Relaxed structures from a DFT study of these cases:
- a Ga dangling bond (backed by three N) with added H near the interface of SiO2 on GaN(1-100)
- a Ga dangling bond (backed by three N) near the interface of SiO2 on GaN(1-100)

They can include metastable forms and reference structures, such as a clean host or a free molecule. Learned potentials proposed many of the starting structures, and made any amorphous part.

A periodic cell (Ga80H4N80O70Si35, charge +1, net moment 1 μB), relaxed in r2SCAN:
269
Lattice="12.7344 0 0 0 10.3688 0 -0.7418 0.9081 25.2844" pbc="T T T"
N 10.895 4.707 0.413
Ga 10.909 2.734 0.588
N 4.578 4.848 0.623
Ga 10.943 7.941 0.648
Ga 1.395 8.045 0.6
N 10.855 9.893 0.645
N 1.465 10.035 0.6
Ga 1.406 2.799 0.68
N 7.715 4.615 0.697
N 1.399 4.751 0.665
Ga 7.739 8.026 0.732
Ga 4.594 2.889 0.796
Ga 4.546 8.069 0.807
N 4.623 10.019 0.832
Ga 7.736 2.704 0.941
N 7.699 9.986 0.909
Ga 12.525 0.241 1.492
Ga 9.343 5.36 1.541
Ga 12.485 5.426 1.466
N 12.514 2.191 1.572
Ga 2.97 5.483 1.59
N 9.347 7.312 1.626
N 12.553 7.378 1.589
Ga 9.356 0.217 1.722
Ga 2.984 0.287 1.691
N 2.985 2.238 1.682
N 9.408 2.159 1.725
Ga 6.171 5.425 1.65
N 2.921 7.425 1.676
N 6.161 7.373 1.688
Ga 6.145 0.275 1.839
N 6.114 2.211 1.832
N 12.507 4.788 3.347
Ga 12.513 2.826 3.411
N 2.973 4.814 3.433
N 9.35 4.777 3.418
Ga 12.535 8.01 3.422
N 12.53 9.974 3.375
Ga 9.375 2.825 3.52
Ga 2.968 2.859 3.5
N 6.154 4.805 3.495
Ga 2.94 8.028 3.502
Ga 6.158 8.005 3.531
Ga 9.354 7.976 3.471
N 9.353 9.931 3.527
N 2.967 9.985 3.502
Ga 6.152 2.857 3.607
N 6.15 9.952 3.615
Ga 1.353 5.431 4.337
Ga 10.949 5.42 4.344
Ga 10.968 0.227 4.38
Ga 1.353 0.253 4.37
N 1.358 2.208 4.38
N 7.777 2.19 4.448
N 10.964 2.182 4.411
Ga 4.547 5.445 4.399
Ga 7.771 5.423 4.389
N 1.356 7.382 4.416
N 4.54 7.391 4.426
N 7.765 7.369 4.42
N 10.959 7.37 4.388
Ga 7.773 0.233 4.453
Ga 4.538 0.253 4.457
N 4.539 2.205 4.458
Ga 1.362 2.839 6.216
Ga 10.942 2.832 6.236
N 1.364 4.794 6.192
N 4.559 4.799 6.24
N 7.763 4.788 6.232
N 10.938 4.788 6.199
Ga 10.956 8.01 6.234
N 1.369 9.975 6.217
N 10.953 9.963 6.226
Ga 4.554 2.847 6.274
Ga 7.769 2.835 6.271
Ga 1.37 8.02 6.25
Ga 4.546 8.02 6.269
Ga 7.76 8.011 6.261
N 4.546 9.97 6.278
N 7.76 9.962 6.279
N 2.95 2.197 7.147
Ga 2.95 5.434 7.136
Ga 12.518 5.428 7.146
N 6.163 2.197 7.165
N 9.358 2.193 7.183
N 12.521 2.192 7.157
Ga 6.166 5.429 7.151
Ga 9.359 5.422 7.154
N -0.199 7.38 7.205
N 2.952 7.387 7.203
N 6.149 7.38 7.168
N 9.367 7.374 7.157
Ga -0.205 10.608 7.158
Ga 2.946 10.614 7.16
Ga 6.152 10.612 7.16
Ga 9.366 10.608 7.158
Ga -0.227 2.838 8.982
Ga 2.96 2.841 8.968
Ga 6.17 2.843 8.994
Ga 9.344 2.835 9.022
N -0.221 4.793 8.991
N 2.953 4.796 8.972
N 6.171 4.794 8.992
N 9.354 4.784 8.997
Ga 6.145 8.013 9.008
Ga 9.371 8.015 8.989
N -0.204 9.964 8.997
N 2.956 9.97 8.998
N 6.146 9.965 8.987
N 9.355 9.97 8.99
Ga -0.182 8.013 9.059
Ga 2.955 8.022 9.06
N 1.37 2.176 9.861
N 4.565 2.185 9.865
N 10.933 2.199 9.943
Ga 4.558 5.44 9.875
Ga 7.77 5.406 9.938
Ga 1.368 5.454 9.909
N 7.765 7.358 9.863
Ga 1.377 10.587 9.932
Ga 4.554 10.6 9.899
Ga 7.743 10.625 9.876
Ga 10.944 10.609 9.914
N 7.742 2.211 9.953
Ga 10.93 5.412 9.953
N 4.551 7.391 9.98
N 10.952 7.366 9.953
N 1.399 7.4 10.082
Ga 1.368 2.872 11.639
Ga 7.773 8.03 11.65
Ga 4.559 2.849 11.665
N 1.359 4.829 11.719
N 4.56 4.802 11.679
N 10.948 9.95 11.728
N 4.537 9.953 11.729
N 7.724 9.977 11.672
Ga 7.716 2.835 11.817
Ga 10.938 2.849 11.782
N 7.786 4.776 11.8
N 10.907 4.795 11.804
Ga 4.576 8.013 11.848
Ga 10.955 7.999 11.778
N 1.388 9.927 11.772
Ga 1.408 7.999 12.022
N 2.95 2.218 12.516
N -0.166 2.143 12.612
N 9.337 2.146 12.647
N 6.247 7.332 12.617
Ga 9.326 10.583 12.599
N 6.09 2.139 12.721
Ga 2.981 5.408 12.656
Ga 6.148 5.375 12.658
N 9.319 7.421 12.655
Ga -0.214 10.547 12.701
Ga 6.148 10.549 12.669
Ga 2.967 10.626 12.671
Ga -0.218 5.365 12.76
Ga 9.344 5.44 12.815
N -0.244 7.319 12.913
N 3.096 7.367 13.102
H 9.366 2.42 13.632
Si 2.891 2.856 14.168
O 2.879 4.441 14.156
O 5.973 4.406 14.185
O 6.086 9.541 14.189
O 9.153 9.777 14.193
H 2.934 10.24 14.178
Si 0.034 2.749 14.25
Si 5.754 2.831 14.333
O -0.177 4.333 14.258
Si 6.369 7.968 14.265
Si 9.215 8.181 14.264
O -0.205 9.612 14.271
Si 12.153 8.074 14.524
O 9.486 5.04 14.586
O 1.508 2.272 14.775
O 4.268 2.333 14.815
Si 3.619 7.483 14.885
O 7.825 7.6 14.896
O 10.606 7.762 14.946
O 5.199 7.093 14.96
O 11.643 1.916 15.053
O 6.668 2.142 15.433
O 3.652 8.945 15.65
O 2.837 6.453 15.843
O 0.167 7.381 15.764
Si 9.37 4.715 16.16
O 7.906 4.134 16.484
Si 11.373 2.295 16.602
O 10.396 3.548 16.604
Si 7.281 2.702 16.818
O 8.263 1.481 17.127
O 0.052 2.718 17.25
O 9.612 5.885 17.245
Si 3.886 9.197 17.271
O 10.788 1.038 17.424
Si 0.093 7.603 17.386
Si 2.783 6.431 17.48
O 0.389 9.186 17.565
O 2.78 10.322 17.636
O 1.246 6.61 17.948
O 3.635 7.735 17.935
O 5.279 9.664 17.978
O 6.316 2.966 18.069
Si 9.363 1.078 18.198
O 3.423 5.118 18.162
O 11.476 7.306 18.194
Si 1.427 10.008 18.477
Si 10.116 6.545 18.627
Si 0.433 2.522 18.809
O 9.033 10.02 18.794
O 0.813 0.983 19.08
O 1.639 3.492 19.125
O 8.931 7.509 19.147
O 9.396 2.237 19.331
O 4.149 2.807 19.349
Si 3.11 4.032 19.337
Si 5.735 2.571 19.514
Si 5.625 9.863 19.583
O 11.932 2.953 19.734
O 1.828 9.011 19.659
O 6.047 1.03 19.839
Si 8.547 8.904 19.838
O 10.438 5.602 19.93
O 6.93 8.988 20.029
Si 10.591 2.396 20.419
O 4.304 9.568 20.498
O 6.364 3.439 20.737
O 3.166 4.666 20.814
Si 2.91 8.778 20.814
O 10.902 0.913 20.949
O 3.3 7.23 20.874
O 8.168 5.332 21.16
O 5.494 5.863 21.223
O 9.413 9.107 21.213
Si 9.768 5.079 21.319
O 10.092 3.497 21.486
Si 6.687 4.805 21.536
Si 3.892 5.903 21.512
O 12.055 8.982 21.773
Si 10.713 9.912 21.783
O 2.064 9.144 22.134
O 10.349 5.767 22.707
Si 0.584 9.286 22.782
O 3.497 5.822 23.096
O 0.317 10.873 23.112
O 6.689 4.691 23.166
O 10.531 10.425 23.303
O 2.633 0.89 23.847
O 8.212 11.033 23.832
O 8.271 6.625 23.95
O 5.432 11.069 23.894
Si 9.88 6.472 24.095
O 5.642 6.852 24.143
Si 6.9 5.865 24.248
O 0.554 8.427 24.151
Si 9.75 1.035 24.28
Si 1.097 1.29 24.255
O 10.088 2.601 24.363
O 0.791 2.854 24.364
Si 4.045 6.644 24.36
O 10.446 7.931 24.369
Si 6.863 1.174 24.544
Si 4.033 1.305 24.5
O 4.086 2.9 24.543
O 3.48 8.123 24.52
H 7.067 8.728 24.492
O 6.962 2.746 24.663
H 0.688 5.998 24.983

A periodic cell (Ga80H4N80O70Si35, charge +2), relaxed in r2SCAN:
269
Lattice="12.7344 0 0 0 10.3688 0 -0.7418 0.9081 25.2844" pbc="T T T"
N 10.883 4.7 0.419
Ga 10.894 2.727 0.591
N 4.558 4.836 0.62
Ga 10.921 7.932 0.644
Ga 1.382 8.037 0.59
N 10.841 9.885 0.639
N 1.45 10.026 0.597
Ga 1.393 2.789 0.681
N 7.7 4.605 0.698
N 1.384 4.742 0.669
Ga 7.728 8.012 0.691
Ga 4.58 2.878 0.796
Ga 4.539 8.057 0.802
N 4.609 10.01 0.832
Ga 7.72 2.693 0.945
N 7.686 9.98 0.907
Ga 12.509 0.232 1.485
Ga 9.326 5.358 1.539
Ga 12.47 5.42 1.463
N 12.5 2.182 1.576
Ga 6.156 5.42 1.643
Ga 2.956 5.475 1.586
N 9.332 7.306 1.629
N 12.539 7.371 1.586
Ga 9.337 0.205 1.717
Ga 2.972 0.276 1.687
N 9.395 2.149 1.729
N 2.97 2.227 1.687
N 2.907 7.416 1.673
N 6.148 7.364 1.688
Ga 6.136 0.262 1.836
N 6.098 2.201 1.836
Ga 12.5 2.818 3.408
N 2.96 4.806 3.439
N 9.337 4.769 3.424
N 12.495 4.781 3.354
Ga 12.522 8.002 3.416
N 12.518 9.966 3.379
Ga 9.362 2.817 3.517
Ga 2.956 2.85 3.498
N 6.141 4.798 3.497
Ga 2.929 8.02 3.495
Ga 6.148 7.994 3.518
Ga 9.341 7.965 3.459
N 9.342 9.923 3.53
N 2.954 9.977 3.507
Ga 6.137 2.849 3.603
N 6.138 9.943 3.619
Ga 1.341 5.425 4.332
Ga 10.935 5.415 4.339
Ga 1.341 0.246 4.365
Ga 7.761 0.224 4.446
Ga 10.954 0.219 4.372
N 1.346 2.201 4.388
N 10.953 2.175 4.418
Ga 4.536 5.44 4.394
Ga 7.758 5.418 4.383
N 1.344 7.376 4.422
N 4.528 7.385 4.433
N 7.753 7.362 4.428
N 10.948 7.364 4.396
Ga 4.528 0.244 4.452
N 4.525 2.198 4.467
N 7.764 2.183 4.456
Ga 1.351 2.835 6.212
Ga 10.932 2.828 6.23
N 1.355 4.79 6.203
N 7.752 4.784 6.242
N 10.928 4.784 6.21
Ga 1.358 8.015 6.246
Ga 10.944 8.004 6.227
N 1.358 9.971 6.229
N 10.942 9.959 6.234
Ga 4.542 2.843 6.269
Ga 7.759 2.831 6.265
N 4.548 4.795 6.25
Ga 4.536 8.015 6.261
Ga 7.75 8.007 6.251
N 4.535 9.966 6.289
N 7.752 9.959 6.287
Ga 2.94 5.433 7.132
Ga 6.155 5.427 7.144
Ga 9.348 5.42 7.148
Ga 12.508 5.425 7.142
Ga 6.145 10.609 7.147
N 2.94 2.195 7.162
N 6.152 2.195 7.178
N 9.348 2.191 7.194
N 12.511 2.19 7.17
N -0.21 7.378 7.218
N 2.942 7.386 7.219
N 6.138 7.378 7.181
N 9.355 7.372 7.171
Ga 2.937 10.612 7.153
Ga 9.357 10.605 7.151
Ga 12.514 10.606 7.15
Ga -0.239 2.842 8.977
Ga 2.947 2.847 8.962
Ga 6.165 2.849 8.986
Ga 9.34 2.841 9.014
N -0.227 4.796 9.006
N 2.945 4.801 8.99
N 6.16 4.799 9.009
N 9.344 4.789 9.013
Ga 6.141 8.014 9
Ga 9.363 8.015 8.986
N -0.222 9.962 9.013
N 2.949 9.973 9.023
N 6.146 9.967 9.001
N 9.349 9.972 9.004
Ga -0.2 8.01 9.054
Ga 2.942 8.021 9.055
N 1.362 2.182 9.882
N 4.556 2.188 9.887
Ga 4.549 5.447 9.87
Ga 7.762 5.413 9.933
Ga 1.358 5.459 9.912
N 7.752 7.366 9.886
Ga 1.348 10.595 9.903
Ga 4.561 10.606 9.86
Ga 7.747 10.636 9.859
Ga 10.931 10.616 9.921
N 7.735 2.219 9.968
N 10.925 2.203 9.958
Ga 10.922 5.417 9.954
N 4.544 7.4 10.001
N 10.939 7.371 9.973
N 1.388 7.407 10.1
Ga 1.336 2.9 11.638
Ga 4.561 2.892 11.656
N 1.353 4.844 11.74
N 4.551 4.831 11.701
Ga 7.778 8.036 11.655
N 7.72 9.985 11.681
Ga 7.731 2.863 11.807
Ga 10.931 2.86 11.781
N 7.776 4.802 11.823
N 10.903 4.804 11.819
Ga 4.548 7.979 11.848
Ga 10.947 8.004 11.786
N 1.379 9.926 11.811
N 4.549 9.94 11.792
N 10.939 9.957 11.756
Ga 1.384 7.98 12.015
Ga 2.954 10.718 12.398
N 2.946 2.228 12.535
N -0.171 2.155 12.623
Ga 6.167 10.617 12.572
Ga 9.327 10.601 12.614
N 6.085 2.164 12.721
N 9.329 2.16 12.665
Ga 2.962 5.41 12.68
Ga 6.142 5.366 12.676
N 6.238 7.377 12.674
N 9.304 7.437 12.683
Ga -0.236 10.569 12.73
Ga -0.232 5.372 12.784
Ga 9.35 5.449 12.827
N -0.256 7.331 12.931
N 3.085 7.378 13.106
H 9.363 2.441 13.648
Si 2.882 2.849 14.202
O 2.903 4.428 14.178
O 5.951 4.397 14.216
O 9.042 9.79 14.206
Si 0.027 2.751 14.264
Si 5.741 2.821 14.344
O -0.145 4.337 14.278
Si 6.387 7.882 14.321
Si 9.214 8.197 14.28
O -0.167 9.63 14.29
O 6.181 9.586 14.284
Si 12.164 8.099 14.541
O 9.532 5.099 14.6
O 1.504 2.238 14.774
O 4.259 2.284 14.814
Si 3.562 7.528 14.88
O 11.628 1.918 15.048
O 5.16 7.149 15.023
O 7.832 7.605 14.964
O 10.607 7.84 14.965
H 6.567 10.101 15.019
O 6.64 2.049 15.416
O 3.599 9.035 15.552
O 2.779 6.49 15.814
O 0.153 7.385 15.775
Si 9.376 4.703 16.159
O 7.916 4.055 16.353
Si 11.374 2.285 16.608
O 10.414 3.554 16.608
Si 7.287 2.657 16.794
O 8.249 1.421 17.1
O 0.061 2.685 17.24
Si 3.818 9.252 17.211
O 9.526 5.85 17.276
O 10.775 1.022 17.402
Si 0.047 7.609 17.401
Si 2.744 6.459 17.462
O 0.308 9.196 17.582
O 2.691 10.344 17.577
O 3.608 7.776 17.848
O 5.226 9.723 17.89
O 6.333 2.985 18.027
O 1.218 6.634 17.954
O 3.394 5.148 18.125
Si 9.358 1.05 18.19
O 11.419 7.273 18.165
Si 1.372 10.012 18.476
Si 10.069 6.522 18.645
Si 0.421 2.525 18.815
O 9.035 9.985 18.764
O 0.792 0.987 19.109
O 1.627 3.502 19.105
O 8.888 7.49 19.156
O 9.374 2.226 19.299
O 4.15 2.849 19.285
Si 3.094 4.06 19.312
Si 5.73 2.599 19.478
Si 5.59 9.889 19.519
O 1.817 8.991 19.615
O 11.899 2.959 19.705
O 6.029 1.05 19.769
Si 8.515 8.898 19.828
O 10.422 5.591 19.938
O 6.889 9.003 19.949
Si 10.564 2.39 20.403
O 4.266 9.601 20.422
O 6.36 3.451 20.702
O 3.153 4.691 20.783
O 3.32 7.252 20.848
Si 2.892 8.788 20.789
O 10.876 0.901 20.912
O 8.156 5.332 21.159
O 5.484 5.862 21.212
O 9.371 9.116 21.202
Si 9.752 5.069 21.334
O 10.062 3.48 21.473
Si 6.675 4.805 21.534
Si 3.884 5.917 21.504
O 12.029 8.985 21.758
Si 10.684 9.912 21.774
O 2.035 9.155 22.096
O 10.346 5.748 22.712
Si 0.561 9.29 22.769
O 3.467 5.829 23.076
O 0.3 10.877 23.101
O 6.669 4.672 23.156
O 10.512 10.437 23.286
O 2.618 0.875 23.844
O 8.198 11.041 23.825
O 8.259 6.587 23.94
O 5.416 11.067 23.89
Si 9.866 6.459 24.099
O 5.619 6.819 24.133
O 0.543 8.43 24.135
Si 6.883 5.843 24.246
Si 9.732 1.037 24.277
Si 1.084 1.283 24.252
O 10.079 2.602 24.363
O 0.78 2.848 24.365
Si 4.024 6.632 24.355
O 10.426 7.923 24.363
Si 6.848 1.169 24.545
Si 4.017 1.297 24.499
O 4.06 2.893 24.542
O 3.463 8.112 24.516
H 7.044 8.717 24.47
O 6.941 2.742 24.665
H 0.674 5.986 24.985

A periodic cell (Ga80H4N80O70Si35, charge +2), relaxed in r2SCAN:
269
Lattice="12.7344 0 0 0 10.3688 0 -0.7418 0.9081 25.2844" pbc="T T T"
N 10.898 4.709 0.416
Ga 10.908 2.735 0.588
N 4.574 4.842 0.617
Ga 10.936 7.94 0.647
Ga 1.396 8.043 0.6
N 10.856 9.893 0.638
N 1.466 10.032 0.594
Ga 1.407 2.795 0.678
N 7.718 4.614 0.697
N 1.398 4.748 0.665
Ga 7.742 8.018 0.687
Ga 4.595 2.883 0.792
Ga 4.553 8.063 0.797
N 4.625 10.016 0.824
Ga 7.735 2.7 0.936
N 7.701 9.986 0.899
Ga 12.523 0.239 1.485
Ga 9.341 5.365 1.54
Ga 12.485 5.425 1.464
N 12.514 2.188 1.57
Ga 6.171 5.426 1.643
Ga 2.97 5.479 1.584
N 9.346 7.313 1.624
N 12.553 7.377 1.586
Ga 9.35 0.212 1.714
Ga 2.988 0.282 1.684
N 2.984 2.232 1.679
N 9.408 2.156 1.721
N 2.923 7.42 1.669
N 6.162 7.369 1.681
Ga 6.151 0.268 1.83
N 6.114 2.207 1.828
N 12.505 4.784 3.349
Ga 12.511 2.822 3.405
N 2.972 4.809 3.432
N 9.349 4.773 3.418
Ga 12.532 8.006 3.416
N 12.528 9.97 3.373
Ga 9.373 2.821 3.511
Ga 2.968 2.853 3.493
N 6.153 4.801 3.492
Ga 2.942 8.023 3.493
Ga 6.16 7.998 3.513
Ga 9.352 7.969 3.456
N 9.353 9.927 3.522
N 2.966 9.98 3.499
Ga 6.15 2.852 3.598
N 6.151 9.947 3.61
Ga 1.352 5.427 4.327
Ga 10.945 5.418 4.336
Ga 1.352 0.248 4.358
Ga 4.541 0.246 4.445
Ga 7.774 0.226 4.441
Ga 10.963 0.221 4.369
N 1.358 2.203 4.378
N 7.776 2.184 4.447
N 10.963 2.177 4.41
Ga 4.548 5.442 4.388
Ga 7.77 5.42 4.379
N 1.356 7.378 4.414
N 4.54 7.386 4.424
N 7.764 7.364 4.42
N 10.958 7.366 4.39
N 4.538 2.2 4.457
Ga 1.36 2.835 6.204
Ga 10.938 2.828 6.225
N 1.361 4.79 6.193
N 4.557 4.795 6.24
N 7.762 4.783 6.233
N 10.933 4.783 6.202
Ga 1.366 8.015 6.239
Ga 7.76 8.007 6.246
Ga 10.949 8.004 6.223
N 1.365 9.971 6.217
N 10.947 9.958 6.225
Ga 4.553 2.842 6.261
Ga 7.769 2.83 6.259
Ga 4.546 8.015 6.254
N 4.546 9.966 6.277
N 7.763 9.958 6.276
N 2.949 2.194 7.148
Ga 2.948 5.431 7.121
Ga 6.166 5.425 7.136
Ga 9.354 5.419 7.146
Ga 12.513 5.423 7.132
Ga 2.946 10.611 7.14
Ga 6.157 10.608 7.138
Ga 12.52 10.604 7.138
N 6.162 2.194 7.165
N 9.356 2.189 7.188
N 12.518 2.187 7.158
N -0.203 7.375 7.206
N 2.95 7.384 7.205
N 6.148 7.375 7.169
N 9.361 7.371 7.167
Ga 9.364 10.603 7.151
Ga -0.237 2.836 8.966
Ga 2.957 2.842 8.951
Ga 6.175 2.845 8.976
Ga 9.342 2.834 9.012
N -0.228 4.79 8.992
N 2.949 4.796 8.974
N 6.169 4.795 8.996
N 9.348 4.784 9.007
Ga -0.201 8.005 9.041
Ga 2.951 8.02 9.041
Ga 6.151 8.009 8.991
Ga 9.361 8.013 8.986
N -0.22 9.956 8.996
N 2.955 9.971 9.002
N 6.158 9.961 8.98
N 9.352 9.969 9.001
Ga 4.579 10.601 9.842
N 1.367 2.173 9.864
N 4.564 2.185 9.869
Ga 4.557 5.443 9.852
Ga 7.766 5.408 9.935
Ga 10.924 5.41 9.949
Ga 1.359 5.451 9.888
N 7.754 7.361 9.886
Ga 1.351 10.587 9.877
Ga 7.744 10.628 9.871
Ga 10.936 10.609 9.914
N 7.739 2.214 9.961
N 10.931 2.197 9.95
N 4.547 7.394 9.982
N 10.943 7.364 9.964
N 1.392 7.399 10.08
Ga 1.335 2.887 11.62
Ga 4.59 2.878 11.643
N 1.343 4.832 11.714
N 4.561 4.818 11.675
Ga 7.761 8.032 11.665
N 4.56 9.95 11.736
N 10.951 9.948 11.748
N 7.715 9.981 11.682
Ga 7.725 2.849 11.808
Ga 10.928 2.851 11.776
N 7.779 4.79 11.819
N 10.901 4.796 11.816
Ga 4.585 7.998 11.825
Ga 10.933 7.996 11.778
N 1.382 9.916 11.791
Ga 1.369 7.97 11.981
Ga 2.973 10.724 12.315
N 2.952 2.226 12.511
N -0.166 2.139 12.617
Ga 2.967 5.371 12.621
Ga 9.321 10.593 12.598
N 6.089 2.168 12.729
N 9.334 2.154 12.653
Ga 6.148 5.382 12.669
N 6.221 7.349 12.673
N 9.304 7.432 12.68
Ga -0.23 10.552 12.72
Ga 6.171 10.587 12.678
Ga -0.234 5.355 12.771
Ga 9.342 5.449 12.825
N -0.253 7.315 12.921
N 3.081 7.351 13.084
H 9.361 2.423 13.639
O 2.881 4.424 14.147
Si 2.892 2.843 14.175
O 5.896 4.434 14.208
O 6.043 9.605 14.214
O 9.136 9.804 14.201
Si 0.04 2.732 14.254
Si 5.744 2.848 14.341
O -0.135 4.318 14.271
Si 6.354 8.037 14.295
Si 9.207 8.209 14.279
O -0.088 9.598 14.288
Si 12.165 8.078 14.527
O 9.518 5.081 14.6
O 1.522 2.215 14.764
O 4.261 2.289 14.809
Si 3.557 7.414 14.796
O 7.804 7.653 14.924
O 10.614 7.823 14.954
O 11.659 1.89 15.057
O 5.139 7.274 15.07
O 6.669 2.173 15.436
H 2.614 9.529 15.516
O 3.45 9.029 15.57
O 2.79 6.455 15.81
O 0.169 7.381 15.776
Si 9.401 4.725 16.168
O 7.93 4.152 16.476
Si 11.381 2.278 16.606
O 10.418 3.542 16.588
Si 7.301 2.724 16.819
O 8.276 1.495 17.114
O 0.069 2.688 17.244
O 9.658 5.883 17.258
O 10.791 1.026 17.428
Si 0.091 7.612 17.397
Si 3.908 9.224 17.375
Si 2.784 6.41 17.456
O 0.402 9.201 17.552
O 2.757 10.324 17.574
O 3.699 7.713 17.828
O 1.275 6.647 17.954
O 5.297 9.701 17.999
O 6.328 2.984 18.06
O 3.435 5.107 18.12
Si 9.363 1.083 18.201
O 11.491 7.323 18.219
Si 1.417 10.019 18.492
Si 10.131 6.547 18.651
Si 0.441 2.534 18.813
O 9.007 10.028 18.788
O 0.844 0.996 19.101
O 1.655 3.503 19.098
O 8.939 7.514 19.139
O 9.404 2.25 19.322
O 4.166 2.808 19.334
Si 3.128 4.033 19.326
Si 5.759 2.597 19.514
O 1.911 9.003 19.608
Si 5.665 9.892 19.634
O 11.937 2.961 19.723
O 6.086 1.056 19.839
Si 8.564 8.905 19.845
O 10.463 5.611 19.945
O 6.941 8.985 20.043
Si 10.596 2.4 20.419
O 4.318 9.604 20.497
O 6.382 3.461 20.728
O 3.184 4.694 20.781
O 3.352 7.249 20.847
Si 2.937 8.786 20.83
O 10.911 0.908 20.917
O 8.19 5.342 21.152
O 5.515 5.872 21.216
O 9.429 9.109 21.208
Si 9.787 5.085 21.338
O 10.104 3.498 21.485
Si 6.711 4.819 21.543
Si 3.917 5.914 21.511
O 12.066 8.99 21.759
Si 10.724 9.922 21.784
O 2.055 9.151 22.108
O 10.371 5.768 22.715
Si 0.581 9.292 22.786
O 3.488 5.831 23.076
O 0.323 10.879 23.101
O 6.706 4.686 23.161
O 10.539 10.447 23.291
O 2.636 0.884 23.837
O 8.217 11.046 23.818
O 8.28 6.608 23.939
O 5.433 11.075 23.881
Si 9.886 6.474 24.104
O 5.636 6.825 24.126
O 0.563 8.429 24.144
Si 9.749 1.044 24.278
Si 1.103 1.29 24.254
Si 6.907 5.86 24.251
O 10.094 2.609 24.358
O 0.795 2.854 24.36
Si 4.043 6.636 24.357
O 10.448 7.937 24.363
Si 6.866 1.174 24.539
Si 4.035 1.304 24.495
O 4.076 2.901 24.534
O 3.481 8.117 24.508
H 7.054 8.728 24.464
O 6.956 2.748 24.657
H 0.686 5.994 24.983
